Relaxed structures from a DFT study of an O vacancy near the interface of SiO2 on Si0.75Ge0.25(110) strained to Si

They can include metastable forms and reference structures, such as a clean host or a free molecule. Learned potentials proposed many of the starting structures, and made any amorphous part.

A periodic cell (Ge24H6O72Si128, charge +1, net moment 1 μB), relaxed in HSE06:
230
Lattice="10.8886 0 0 0 11.5491 0 -0.1192 0.8476 31.2664" pbc="T T T"
Si 1.464 7.952 0.649
Si 1.444 0.362 0.671
Si 1.467 4.187 0.653
Si 2.855 6.087 0.732
Si 7.961 6.093 0.699
Si 2.71 9.937 0.735
Si 7.867 2.171 0.838
Si 6.687 8.041 0.827
Si 8.002 9.974 0.813
Si 6.543 0.25 0.921
Si 2.788 2.267 0.899
Si 6.67 4.168 0.94
Si 10.855 0.307 2.548
Si 10.866 4.164 2.526
Si 9.478 6.065 2.519
Si 9.496 2.223 2.55
Ge -0.004 7.992 2.568
Si 9.484 9.947 2.628
Si 3.939 9.92 2.735
Si 5.276 0.262 2.841
Si 3.999 6.097 2.76
Ge 5.375 8.029 2.792
Si 3.998 2.207 2.86
Ge 5.342 4.158 2.874
Si 8.13 2.212 4.519
Si 1.262 4.187 4.536
Si 8.17 6.074 4.526
Si 1.209 0.278 4.575
Si 6.757 0.307 4.641
Si 2.635 6.078 4.639
Si 1.259 7.965 4.629
Ge 8.159 9.923 4.625
Ge 2.57 2.216 4.709
Si 6.836 4.154 4.692
Si 6.796 7.972 4.682
Ge 2.612 9.911 4.678
Si 10.827 0.254 6.536
Ge 9.448 2.182 6.518
Ge 10.842 4.169 6.529
Si 4.062 6.06 6.525
Si 9.471 6.105 6.489
Si 5.44 0.268 6.584
Ge 4.062 2.22 6.627
Si 5.449 4.162 6.581
Si 5.413 7.985 6.582
Si 10.834 7.993 6.569
Si 4.067 9.91 6.584
Si 9.49 9.902 6.6
Ge 8.105 6.069 8.443
Ge 1.334 0.273 8.485
Si 6.781 0.271 8.504
Si 8.108 2.196 8.496
Si 1.324 4.114 8.499
Si 6.76 4.108 8.51
Ge 2.702 6.059 8.49
Si 1.324 8.004 8.483
Si 6.736 8.014 8.529
Si 2.724 9.879 8.511
Si 8.13 9.904 8.512
Si 2.687 2.228 8.558
Si 9.485 2.187 10.408
Si -0.017 4.083 10.422
Si 4.073 6.088 10.437
Ge 9.543 6.062 10.405
Si 0.012 8.021 10.437
Si 9.51 9.9 10.418
Si 10.846 11.82 10.447
Si 4.007 2.2 10.479
Ge 5.407 4.124 10.472
Si 5.423 7.987 10.479
Si 4.031 9.86 10.464
Ge 5.398 11.814 10.453
Si 8.136 2.187 12.333
Si 2.681 2.179 12.401
Si 1.326 4.091 12.351
Si 6.786 4.085 12.414
Ge 8.137 6.045 12.386
Ge 2.677 6.059 12.357
Si 1.311 8.015 12.405
Si 6.75 7.985 12.424
Si 2.708 9.893 12.4
Ge 8.165 9.893 12.389
Si 1.349 11.798 12.356
Si 6.782 11.83 12.4
Si 4.068 2.157 14.298
Ge 9.532 2.205 14.261
Si 0.022 4.138 14.291
Si 5.436 4.056 14.328
Si 9.549 6.045 14.296
Ge 4.115 6.053 14.325
Si -0.02 7.965 14.348
Si 4.05 9.906 14.347
Ge 0.026 11.769 14.343
Si 5.431 11.814 14.315
Si 5.441 8.02 14.377
Si 9.501 9.852 14.369
Si 1.475 4.084 16.141
Si 2.791 2.153 16.249
Ge 8.11 6.026 16.186
Si 6.776 11.807 16.24
Ge 8.226 2.171 16.29
Si 6.765 4.066 16.252
Si 2.746 6.017 16.256
Si 6.739 7.992 16.349
Si 2.722 9.901 16.304
Si 8.105 9.894 16.254
Si 1.375 11.832 16.321
Ge 1.32 7.952 16.351
Si 0.221 4.181 18.065
Si 9.543 5.919 18.052
Si 4.13 2.151 18.191
Si 9.706 2.31 18.202
Si 5.472 4.069 18.214
Si 4.077 5.956 18.177
Si 9.436 9.96 18.166
Si 5.456 11.764 18.178
Si 5.341 7.905 18.296
Si 10.686 7.958 18.25
Si 4.049 9.9 18.254
Si 0.008 11.789 18.259
H 3.215 2.143 19.369
O 8.7 2.746 19.437
O 8.627 5.486 19.358
O 1.096 4.33 19.469
O 3.158 5.978 19.54
O 6.428 11.709 19.507
O 6.424 4.063 19.566
O 3.119 10.062 19.606
O 8.548 10.115 19.551
O 0.926 11.538 19.607
O 6.131 7.699 19.75
Si 7.991 4.115 19.94
Si 1.975 5.318 20.405
Si 7.435 10.867 20.436
Si 0.324 7.887 20.527
Si 1.861 10.551 20.486
O 1.083 6.525 21.004
O 1.084 9.238 21.024
H 9.897 7.894 21.193
Si 6.133 8.206 21.274
O 6.674 9.726 21.293
O 8.237 4.163 21.515
O 8.083 11.914 21.482
O 2.594 4.471 21.624
O 2.307 11.356 21.8
O 4.656 8.229 21.953
O 7.022 7.23 22.241
O 3.306 2.067 22.52
O 5.049 4.025 22.605
Si 3.463 3.668 22.689
Si 2.232 0.938 22.932
Si 7.76 0.848 22.984
O 0.764 1.625 22.995
Si 8.764 4.598 22.953
O 6.677 2.03 23.05
O 9.203 6.165 23.059
O 10.043 3.718 23.382
Si 8.116 7.307 23.435
Si 4.465 8.377 23.55
Si 6.153 3.428 23.641
O 8.457 8.893 23.616
O 9.139 1.267 23.702
O 7.089 11.191 23.791
Si 10.437 2.217 23.887
O 7.45 4.366 23.892
O 3.274 9.377 23.928
O 2.968 3.993 24.209
O 4.069 6.918 24.152
O 5.854 8.936 24.189
H 0.373 9.694 24.166
Si 7.258 9.722 24.375
O 2.561 11.814 24.378
Si 2.407 10.294 24.938
O 7.775 6.948 25.014
O 0.855 9.841 24.98
O 5.372 3.282 25.069
Si 3.904 3.81 25.52
Si 3.581 6.726 25.683
O 1.982 6.966 25.844
O 7.598 9.902 25.949
O 10.247 7.242 26.112
O 3.996 5.264 26.232
Si 8.755 6.654 26.246
O 8.934 5.016 26.367
H 6.648 12.234 26.427
O 3.245 2.747 26.53
O 4.366 7.862 26.509
O 2.934 10.096 26.466
Si 0.782 7.173 26.892
Si 6.783 10.881 26.966
O 5.348 10.237 27.236
Si 4.087 9.268 27.251
O 8.093 7.136 27.649
Si 8.938 4.117 27.657
O 1.292 1.451 27.816
O 8.018 2.796 27.796
O 1.009 8.463 27.819
Si 2.576 2.413 27.942
O 0.782 5.953 27.944
O 10.314 3.869 28.393
O 7.5 10.934 28.41
O 9.844 12.11 28.604
O 2.075 3.784 28.651
O 7.765 4.904 28.782
O 3.878 8.785 28.795
O 9.696 9.504 28.759
O 3.648 1.645 28.892
Si 0.76 4.673 28.889
Si 7.46 6.589 29.014
Si 0.387 9.284 29.044
Si 0.516 12.221 28.997
O 5.895 6.933 29.115
O 1.122 10.725 29.129
Si 8.923 10.88 29.116
O 5.729 3.145 29.189
Si 7.295 3.279 29.18
Si 4.759 7.902 29.831
Si 4.651 2.222 30.007
O 8.305 6.939 30.332
O 0.646 1.408 30.432
O 0.576 5.022 30.444
O 8.151 2.885 30.46
O 0.549 8.574 30.482
O 3.768 6.962 30.69
O 8.783 10.978 30.713
O 5.488 1.096 30.795
O 5.572 8.926 30.773
H 3.564 10.806 30.881
O 3.849 3.178 31.002
H 5.68 5.012 31

A periodic cell (Ge24H6O72Si128), relaxed in HSE06:
230
Lattice="10.8886 0 0 0 11.5491 0 -0.1192 0.8476 31.2664" pbc="T T T"
Si 1.489 4.028 0.466
Si 1.518 0.282 0.607
Si 7.964 2.125 0.59
Si 2.849 5.98 0.639
Si 7.981 6.034 0.616
Si 2.924 2.166 0.73
Si 1.469 7.858 0.65
Si 2.739 9.836 0.705
Si 6.649 0.188 0.834
Si 6.703 4.091 0.817
Si 6.73 7.994 0.824
Si 8.085 9.904 0.792
Si 9.503 2.17 2.434
Si 0.03 4.084 2.415
Si 0.018 0.276 2.489
Si 9.506 5.988 2.45
Ge 0.024 7.918 2.57
Si 9.553 9.897 2.606
Si 4.021 6.006 2.681
Si 4.003 9.878 2.687
Si 5.359 0.226 2.763
Si 4.053 2.156 2.759
Ge 5.416 4.093 2.792
Ge 5.397 7.957 2.771
Si 8.167 2.171 4.445
Si 1.243 0.248 4.529
Si 1.29 4.138 4.459
Si 8.21 6.019 4.48
Si 6.788 0.271 4.604
Ge 2.621 2.178 4.623
Si 6.864 4.107 4.648
Si 2.677 6.021 4.585
Si 1.31 7.92 4.607
Ge 2.655 9.882 4.63
Ge 8.188 9.882 4.586
Si 6.828 7.918 4.654
Si 10.855 0.229 6.496
Ge 9.469 2.155 6.464
Ge -0.014 4.137 6.473
Si 5.477 4.132 6.545
Si 4.086 6.028 6.49
Si 9.502 6.076 6.453
Si -0.02 7.967 6.543
Si 5.465 0.245 6.552
Ge 4.08 2.196 6.577
Si 5.44 7.957 6.558
Si 4.089 9.886 6.56
Si 9.514 9.875 6.57
Ge 8.127 6.059 8.415
Ge 1.347 0.262 8.463
Si 6.793 0.262 8.485
Si 2.705 2.218 8.523
Si 8.128 2.185 8.456
Si 1.337 4.102 8.468
Si 6.777 4.097 8.486
Ge 2.721 6.047 8.464
Si 1.339 7.995 8.473
Si 6.749 8.004 8.516
Si 2.744 9.869 8.499
Si 8.149 9.894 8.491
Si 9.488 2.192 10.383
Si -0.01 4.089 10.4
Si 4.077 6.094 10.427
Ge 9.546 6.069 10.395
Si 0.021 8.029 10.429
Si 9.513 9.906 10.411
Si -0.034 11.825 10.432
Ge 5.407 11.82 10.447
Si 4.009 2.208 10.463
Ge 5.418 4.131 10.457
Si 5.433 7.994 10.475
Si 4.035 9.866 10.474
Si 8.133 2.207 12.313
Si 1.316 4.117 12.347
Si 2.676 2.202 12.394
Si 6.783 4.11 12.416
Ge 2.674 6.083 12.354
Ge 8.139 6.071 12.388
Si 1.304 8.04 12.41
Si 6.742 8.01 12.437
Si 2.708 9.916 12.428
Ge 8.165 9.915 12.392
Si 1.343 11.818 12.355
Si 6.775 11.851 12.41
Ge 9.522 2.24 14.243
Si 4.055 2.196 14.303
Si 5.422 4.097 14.333
Si 0.01 4.179 14.298
Ge 4.097 6.094 14.339
Si 9.53 6.094 14.319
Si 5.416 11.85 14.337
Si -0.023 8.01 14.365
Si 5.422 8.065 14.398
Si 4.026 9.948 14.409
Si 9.481 9.888 14.392
Ge 0.019 11.803 14.351
Si 1.466 4.129 16.152
Ge 8.059 6.098 16.202
Si 2.792 2.2 16.27
Ge 8.192 2.224 16.255
Si 6.737 4.124 16.269
Si 2.732 6.068 16.284
Si 8.065 9.943 16.28
Si 1.363 11.885 16.338
Si 6.741 11.858 16.28
Ge 1.31 8.012 16.381
Si 6.663 8.064 16.406
Si 2.72 9.967 16.418
Si 9.667 2.364 18.149
Si 0.181 4.237 18.055
Si 9.508 5.977 18.051
Si 4.128 2.229 18.228
Si 4.036 6.023 18.231
Si 9.404 10.024 18.186
Si -0.035 11.86 18.25
Si 5.462 4.153 18.253
Si 10.643 8.018 18.252
Si 5.472 11.849 18.273
Si 5.25 8.008 18.398
Si 3.974 10.059 18.467
H 3.192 2.231 19.39
O 8.624 2.77 19.357
O 8.615 5.523 19.365
O 1.017 4.388 19.481
O 6.407 4.142 19.612
O 3.112 5.973 19.589
O 8.565 10.202 19.6
O 0.822 11.657 19.638
O 6.468 11.804 19.588
O 6.097 7.743 19.805
O 3.1 10.411 19.842
Si 7.99 4.143 19.938
Si 1.883 5.372 20.435
Si 0.263 7.976 20.527
Si 7.462 10.934 20.52
Si 1.706 10.74 20.636
O 1.011 6.608 20.993
O 1.056 9.308 20.99
H 9.836 7.999 21.194
Si 6.12 8.251 21.333
O 6.671 9.77 21.319
O 8.359 4.103 21.486
O 8.126 11.93 21.615
O 2.413 4.544 21.702
O 4.641 8.272 22.008
O 1.735 11.537 22.041
O 6.993 7.261 22.288
O 4.846 3.917 22.544
O 2.88 2.139 22.673
Si 3.248 3.704 22.767
O 6.579 2.03 23.008
Si 8.689 4.62 22.957
O 9.168 6.176 23.002
Si 7.678 0.863 23.098
Si 1.898 1.014 23.288
Si 8.098 7.299 23.486
Si 6.017 3.431 23.562
O 9.868 3.74 23.603
Si 4.45 8.357 23.613
O 7.264 4.448 23.728
O 8.415 8.89 23.677
O 6.97 11.171 23.814
O 0.575 1.718 23.938
O 8.911 1.332 24.023
O 3.22 9.31 23.988
O 4.108 6.88 24.205
O 2.902 4.124 24.3
O 5.828 8.913 24.266
Si 7.22 9.721 24.432
Si 10.072 2.375 24.469
O 2.591 11.77 24.521
H 0.4 9.104 24.825
O 0.777 9.981 24.873
O 5.315 3.296 25.021
O 7.834 6.858 25.042
Si 2.365 10.241 25
Si 3.883 3.822 25.561
Si 3.619 6.703 25.743
O 2.018 6.96 25.857
O 7.588 9.937 25.987
O 10.307 7.106 26.113
O 9.059 4.844 26.261
O 4.016 5.246 26.323
Si 8.82 6.442 26.26
O 3.26 2.679 26.495
O 2.872 9.999 26.524
H 6.646 12.264 26.501
O 4.394 7.845 26.566
Si 9.492 3.35 26.75
Si 0.815 7.001 26.93
Si 6.763 10.9 27.011
O 5.311 10.27 27.223
Si 4.084 9.255 27.292
O 8.194 2.75 27.557
O 8.161 6.99 27.624
O 1.428 1.238 27.781
Si 2.687 2.236 27.925
O 0.909 5.721 27.879
O 0.992 8.26 27.906
O 10.581 3.493 27.968
O 7.5 10.901 28.447
O 9.908 11.996 28.534
O 2.2 3.573 28.7
Si 0.802 4.38 28.742
O 9.68 9.409 28.72
O 3.801 1.46 28.801
O 3.872 8.831 28.841
Si 7.521 3.302 28.932
O 7.412 4.897 28.88
O 6.003 2.774 29.047
Si 7.444 6.493 28.975
Si 0.579 12.075 28.954
O 5.937 7.084 29.069
Si 0.349 9.146 29.071
O 1.127 10.564 29.136
Si 8.952 10.805 29.091
Si 4.787 7.933 29.836
Si 4.851 2.032 29.887
O 8.363 2.884 30.269
O 0.516 4.743 30.3
O 8.328 6.919 30.278
O 0.699 1.288 30.376
O 0.462 8.489 30.537
O 3.798 6.934 30.642
O 8.875 10.902 30.695
O 5.537 0.872 30.773
O 5.539 8.945 30.841
H 3.574 10.698 30.841
O 4.031 3.014 30.879
H 5.609 4.994 30.968

A periodic cell (Ge48H12O145Si256, charge +2), relaxed in HSE06:
461
Lattice="10.8886 11.5491 0 -10.8886 11.5491 0 -0.1192 0.8476 31.2664" pbc="T T T"
Si 1.442 4.124 0.591
Si -2.94 6.095 0.644
Si 1.499 11.899 0.639
Si 7.906 13.73 0.646
Si 1.54 15.707 0.621
Si 2.828 6.043 0.693
Si 1.459 7.929 0.66
Si -8.175 9.918 0.744
Si 2.727 9.902 0.719
Si -9.448 11.882 0.678
Si -2.907 17.632 0.706
Si 2.891 17.634 0.729
Si 1.475 19.476 0.662
Si 6.707 8.03 0.827
Si -2.848 9.959 0.839
Si 8.031 9.959 0.799
Si 6.589 11.793 0.849
Si -2.989 13.712 0.849
Si 2.895 13.789 0.799
Si -4.195 8.052 0.862
Si -4.301 11.784 0.941
Si -8.095 13.78 0.894
Si -4.195 15.704 0.942
Si 6.666 15.705 0.855
Si -0.048 0.311 2.539
Si -1.428 2.217 2.475
Si -0.034 4.145 2.488
Si -1.426 6.05 2.485
Si 0.016 11.852 2.53
Si -1.351 13.764 2.547
Si 0.032 15.695 2.502
Si -1.374 17.591 2.51
Ge 0.001 7.965 2.576
Si -1.36 9.943 2.636
Ge 0.012 19.532 2.576
Si -1.392 21.482 2.623
Si 3.989 6.071 2.726
Si -6.935 9.904 2.74
Si 3.978 9.923 2.707
Ge -5.494 8.02 2.826
Ge 5.375 8.005 2.776
Si -5.602 11.799 2.838
Si 5.336 11.811 2.795
Si 4.045 13.746 2.806
Ge 5.401 15.688 2.837
Si 4.042 17.621 2.755
Si -6.883 13.741 2.855
Ge -5.542 15.693 2.865
Si 1.256 4.176 4.506
Si -2.704 6.063 4.515
Si -2.74 13.754 4.507
Si 8.143 13.754 4.483
Si 1.293 15.724 4.523
Si -2.7 17.607 4.512
Si 2.641 6.06 4.62
Si 1.281 7.957 4.621
Ge -2.707 9.922 4.622
Ge 8.164 9.911 4.613
Si -9.681 11.824 4.563
Si -4.116 11.849 4.636
Si 1.24 11.824 4.562
Si 6.773 11.849 4.626
Si 2.664 17.616 4.627
Si 1.283 19.502 4.628
Si -4.068 7.966 4.7
Si 6.805 7.953 4.663
Ge -8.27 9.911 4.677
Ge 2.64 9.905 4.651
Ge -8.317 13.76 4.7
Ge 2.609 13.757 4.662
Si -4.041 15.693 4.681
Si 6.852 15.693 4.683
Si -0.056 0.246 6.528
Ge -1.434 2.174 6.49
Ge -0.039 4.161 6.512
Si 4.069 6.049 6.508
Si -1.404 6.101 6.478
Si -0.041 11.799 6.522
Ge -1.427 13.723 6.508
Ge -0.028 15.708 6.513
Si -1.402 17.643 6.478
Si 4.079 17.604 6.52
Si -5.463 7.985 6.59
Si -0.038 7.989 6.559
Si 5.423 7.973 6.567
Si -6.813 9.908 6.586
Si -1.381 9.901 6.597
Si 4.082 9.902 6.567
Si -5.439 11.815 6.578
Si 5.453 11.811 6.567
Ge -6.822 13.763 6.618
Ge 4.077 13.762 6.601
Si -5.431 15.702 6.571
Si 5.463 15.704 6.569
Si -0.041 19.532 6.562
Si -1.39 21.439 6.588
Ge -2.774 6.07 8.432
Ge -2.773 17.613 8.431
Si 1.328 4.111 8.487
Ge 2.709 6.054 8.476
Si -4.145 8.015 8.537
Si 1.333 8.002 8.476
Si 6.743 8.008 8.517
Si -8.157 9.878 8.515
Si -2.748 9.904 8.508
Si 2.735 9.875 8.495
Si 8.138 9.898 8.501
Ge -9.55 11.818 8.48
Si -4.101 11.819 8.501
Ge 1.347 11.82 8.476
Si 6.79 11.817 8.49
Si -2.771 13.742 8.487
Si 8.118 13.742 8.475
Si 2.7 13.774 8.536
Si -4.12 15.653 8.501
Si 1.335 15.66 8.49
Si 6.771 15.656 8.5
Ge 2.712 17.606 8.483
Si 1.333 19.551 8.48
Si -8.197 13.774 8.552
Si -1.4 2.188 10.394
Si -0.015 4.085 10.412
Ge -1.344 6.064 10.399
Si 4.077 6.086 10.426
Si 0.017 8.022 10.429
Si -1.374 9.902 10.415
Si -0.035 11.82 10.438
Ge 5.404 11.812 10.44
Si -1.398 13.736 10.402
Si -0.01 15.631 10.413
Ge -1.338 17.61 10.396
Si 4.079 17.637 10.433
Si 0.018 19.571 10.433
Si -1.376 21.449 10.411
Si -0.039 23.368 10.443
Si -5.461 7.989 10.487
Si 5.429 7.984 10.468
Si -6.857 9.86 10.478
Si 4.037 9.859 10.451
Ge -5.489 11.813 10.451
Si -6.881 13.75 10.476
Si 4.014 13.75 10.464
Ge -5.477 15.671 10.462
Ge 5.415 15.674 10.462
Si 1.321 4.097 12.348
Ge 2.677 6.061 12.345
Si 1.352 11.801 12.349
Si -2.753 13.737 12.325
Si 8.137 13.74 12.318
Si 1.328 15.643 12.346
Ge -2.752 6.052 12.383
Si -4.141 7.992 12.436
Si 1.312 8.018 12.397
Si 6.754 7.986 12.415
Si -8.18 9.897 12.422
Ge -2.723 9.897 12.386
Si 2.71 9.895 12.388
Ge 8.166 9.896 12.383
Si -9.541 11.801 12.357
Si -4.11 11.832 12.401
Si 6.784 11.834 12.39
Si -8.212 13.732 12.399
Si 2.684 13.73 12.388
Si -4.101 15.637 12.407
Si 6.788 15.64 12.408
Ge -2.747 17.596 12.377
Ge 2.679 17.612 12.353
Si 1.312 19.568 12.404
Ge -1.357 2.212 14.247
Si 0.015 4.149 14.291
Si -1.352 6.057 14.302
Ge 4.111 6.056 14.317
Si -0.021 7.969 14.342
Si 4.053 9.911 14.332
Si -5.467 11.817 14.317
Ge 0.025 11.772 14.338
Si 5.432 11.821 14.306
Si -6.828 13.711 14.299
Si 4.07 13.714 14.286
Ge -1.357 13.758 14.252
Si -5.458 15.609 14.318
Si 5.434 15.615 14.322
Si 0.022 15.693 14.288
Si -1.34 17.601 14.292
Ge 4.113 17.611 14.324
Si -0.021 19.521 14.347
Ge 0.024 23.324 14.344
Si -5.454 8.032 14.394
Si 5.44 8.022 14.366
Si -6.852 9.913 14.389
Si -1.392 9.855 14.368
Si -1.391 21.407 14.367
Si 1.465 4.091 16.144
Si 1.48 15.642 16.137
Ge -2.798 6.048 16.195
Si 8.094 9.899 16.249
Si -4.125 11.809 16.241
Si 6.778 11.82 16.231
Si 2.795 13.712 16.239
Si -4.133 15.626 16.244
Si 6.757 15.628 16.249
Ge -2.787 17.585 16.178
Si 2.744 6.019 16.253
Ge 1.32 7.955 16.343
Si 6.727 7.998 16.344
Si -2.797 9.898 16.252
Si 2.726 9.904 16.289
Si -9.527 11.841 16.332
Si 1.385 11.836 16.309
Si -8.108 13.71 16.25
Ge -2.681 13.726 16.272
Ge 8.221 13.737 16.271
Si 2.745 17.581 16.26
Si -4.185 8.011 16.386
Si -8.178 9.914 16.37
Ge 1.312 19.511 16.357
Si 0.208 15.736 18.048
Si -1.351 17.478 18.039
Si 0.213 4.191 18.07
Si -1.355 5.928 18.051
Si -1.449 9.963 18.149
Si -1.201 2.325 18.187
Si 4.066 5.963 18.181
Si -0.205 7.963 18.238
Si 4.053 9.918 18.236
Si -5.446 11.775 18.181
Si 0.011 11.795 18.237
Si 5.461 11.78 18.169
Si -6.768 13.713 18.192
Si 4.131 13.714 18.183
Si -1.186 13.858 18.161
Si -5.426 15.626 18.206
Si 5.467 15.637 18.213
Si 4.063 17.518 18.188
Si -0.219 19.519 18.248
Si -1.474 21.518 18.167
Si 5.33 7.911 18.294
Si -0.023 23.355 18.257
Si -5.589 7.935 18.36
Si -6.894 9.955 18.373
O -2.265 5.495 19.362
H -7.675 13.709 19.378
H 3.211 13.697 19.359
O -2.169 14.276 19.433
O 8.67 14.3 19.414
O -2.257 17.027 19.356
O 1.082 4.342 19.481
O 3.152 5.976 19.548
O -2.331 10.119 19.545
O -4.463 11.708 19.509
O 6.418 11.719 19.511
O 1.046 15.871 19.484
O 3.134 17.498 19.548
O 3.118 10.107 19.586
O 8.534 10.12 19.56
O -10.032 11.566 19.63
O 0.904 11.577 19.618
O -4.461 15.598 19.56
O 6.411 15.635 19.572
O -4.77 7.686 19.793
O 6.114 7.696 19.753
O -7.76 10.259 19.76
Si -2.907 4.123 19.935
Si -2.893 15.648 19.902
Si 1.955 5.341 20.412
Si -3.463 10.843 20.415
Si 7.419 10.873 20.443
Si 1.936 16.866 20.403
Si 0.306 7.914 20.516
Si 1.852 10.57 20.46
Si 0.309 19.453 20.521
Si -9.112 10.636 20.579
O 1.065 6.555 20.995
O 1.085 9.261 20.995
O 1.052 18.079 21.001
O 1.085 20.79 21.021
H -1.007 7.938 21.185
H -1.005 19.467 21.196
Si -4.74 8.189 21.319
Si 6.108 8.208 21.273
O -4.201 9.717 21.305
O 6.644 9.729 21.289
O -2.642 4.148 21.506
O -2.83 11.906 21.476
O 8.06 11.911 21.503
O -2.616 15.664 21.49
O 2.522 16.011 21.641
O 2.558 4.526 21.662
O 2.3 11.38 21.785
O -6.211 8.226 22.006
O 4.634 8.212 21.959
O -8.941 11.447 21.964
O -3.881 18.781 22.242
O -3.852 7.23 22.294
O 3.338 13.641 22.497
O -7.799 13.652 22.568
O -5.898 15.489 22.595
O 5.02 15.636 22.594
Si -7.509 15.231 22.727
Si 3.449 15.255 22.691
Si -2.137 4.601 22.946
Si 2.358 12.463 22.938
Si -2.196 16.204 22.915
O -1.665 6.155 23.026
Si -3.207 12.335 22.968
Si 7.689 12.411 22.99
O 6.614 13.605 23.005
O -1.711 17.733 23.045
Si -8.805 12.531 23.15
O 0.858 13.209 23.094
O -4.223 13.553 23.089
Si -0.556 13.756 23.331
O -0.899 3.703 23.428
O -0.864 15.289 23.355
Si -2.798 18.893 23.442
Si -2.745 7.271 23.489
O 0.702 1.665 23.647
Si -6.396 8.356 23.606
Si 4.438 8.35 23.558
O -1.742 12.797 23.612
Si -4.786 14.957 23.644
Si 6.122 15.006 23.62
O -2.474 20.476 23.614
O -2.411 8.862 23.676
O -3.767 11.151 23.841
O 6.979 11.204 23.77
O 9.031 12.817 23.768
O -3.469 4.384 23.866
O 3.224 9.329 23.932
O -3.478 15.908 23.85
O -7.598 9.344 23.971
H 0.449 21.249 24.101
Si -0.681 2.286 24.177
O 4.07 6.889 24.171
O 5.824 8.923 24.189
O 2.934 15.532 24.211
O 4.113 18.445 24.209
O 2.969 4.045 24.26
O -5.013 8.918 24.255
Si -3.599 9.674 24.449
Si 7.205 9.75 24.373
O 2.676 11.818 24.378
O -8.195 11.795 24.459
O 0.808 10.139 24.803
H 0.361 9.302 24.922
Si 2.409 10.298 24.935
O 0.866 21.438 24.941
O -3.042 6.867 25.05
Si -8.452 10.28 24.977
O 5.339 14.834 25.041
O -3.104 18.491 25.012
O -5.517 14.84 25.085
Si 3.879 15.347 25.528
Si -6.983 15.366 25.564
Si 3.602 6.722 25.717
Si 3.579 18.265 25.728
O -0.785 2.548 25.78
O 1.975 18.515 25.816
O 2.009 6.977 25.885
O 7.567 9.931 25.935
O -3.249 9.908 26.005
O -0.595 7.18 26.14
O -0.636 18.771 26.108
O -1.808 4.904 26.338
O 4.023 5.266 26.281
Si -2.073 6.495 26.298
O 3.956 16.787 26.259
Si -2.128 18.193 26.252
O -1.956 16.549 26.363
O 4.41 7.871 26.503
O 2.911 10.049 26.459
O -7.985 10.071 26.512
H -4.217 12.228 26.461
H 6.677 12.273 26.472
O -7.615 14.266 26.54
O 3.212 14.261 26.504
O -6.563 7.841 26.594
Si 0.792 18.694 26.889
Si -1.427 3.461 26.956
Si 0.802 7.076 26.957
Si -4.103 10.873 27.007
Si 6.78 10.908 26.982
O -5.546 10.231 27.196
O 5.322 10.288 27.214
Si -6.816 9.275 27.298
Si 4.101 9.27 27.251
O -2.754 7.053 27.646
O 8.129 14.381 27.638
O -2.793 18.671 27.648
Si -1.948 15.671 27.676
O -9.508 12.904 27.831
O 1.295 12.96 27.796
O -2.859 14.342 27.8
O 1.016 19.96 27.84
O 1 8.385 27.867
Si 2.592 13.909 27.94
O 0.816 17.443 27.897
O 0.861 5.837 27.96
Si -8.246 13.889 27.966
O -0.397 3.624 28.195
O 7.515 10.886 28.414
O -0.563 15.403 28.385
O -3.41 10.931 28.459
O -1.046 12.087 28.598
O 9.882 12.059 28.575
O 2.177 3.701 28.705
O -1.206 9.489 28.744
O 2.088 15.277 28.654
Si 0.78 4.506 28.846
O 3.902 8.781 28.789
O -3.105 16.445 28.791
O -1.182 21.006 28.753
O -3.539 4.979 28.928
O -7.039 8.902 28.857
O -7.147 13.116 28.879
O 3.675 13.132 28.851
Si 0.788 16.188 28.879
Si -3.473 6.574 29.007
Si -10.34 12.169 29.001
Si 0.519 12.183 28.985
Si 7.435 14.932 28.998
Si -3.422 18.132 29.022
O -4.972 7.184 29.092
Si 0.363 9.246 29.059
O 1.115 10.682 29.106
Si 8.948 10.844 29.107
Si -1.968 10.86 29.134
O 5.912 14.411 29.068
O -4.988 18.464 29.108
Si 0.392 20.783 29.067
O -5.138 14.687 29.209
Si -3.574 14.812 29.197
O 1.132 22.216 29.163
Si 4.768 7.886 29.83
Si -6.126 8.016 29.87
Si 4.764 13.677 29.92
Si -6.191 13.722 30.018
O -2.585 6.995 30.306
O 8.28 14.494 30.318
O -2.573 18.484 30.332
O 0.527 4.86 30.399
O -10.227 12.916 30.43
O 0.665 12.925 30.413
O 0.613 16.566 30.425
O 0.507 8.57 30.511
O -2.705 14.424 30.467
O 0.545 20.071 30.504
O 3.764 6.946 30.669
O 8.827 10.939 30.704
O -2.075 10.961 30.73
O 3.785 18.56 30.681
O 5.591 8.897 30.771
O 5.456 12.51 30.794
O -5.323 12.616 30.794
O -5.386 9.034 30.878
H 3.564 10.737 30.852
H -7.33 10.824 30.887
O 3.962 14.675 30.906
O -7.015 14.652 31.015
H -5.18 16.542 30.997
H 5.569 16.601 31.009
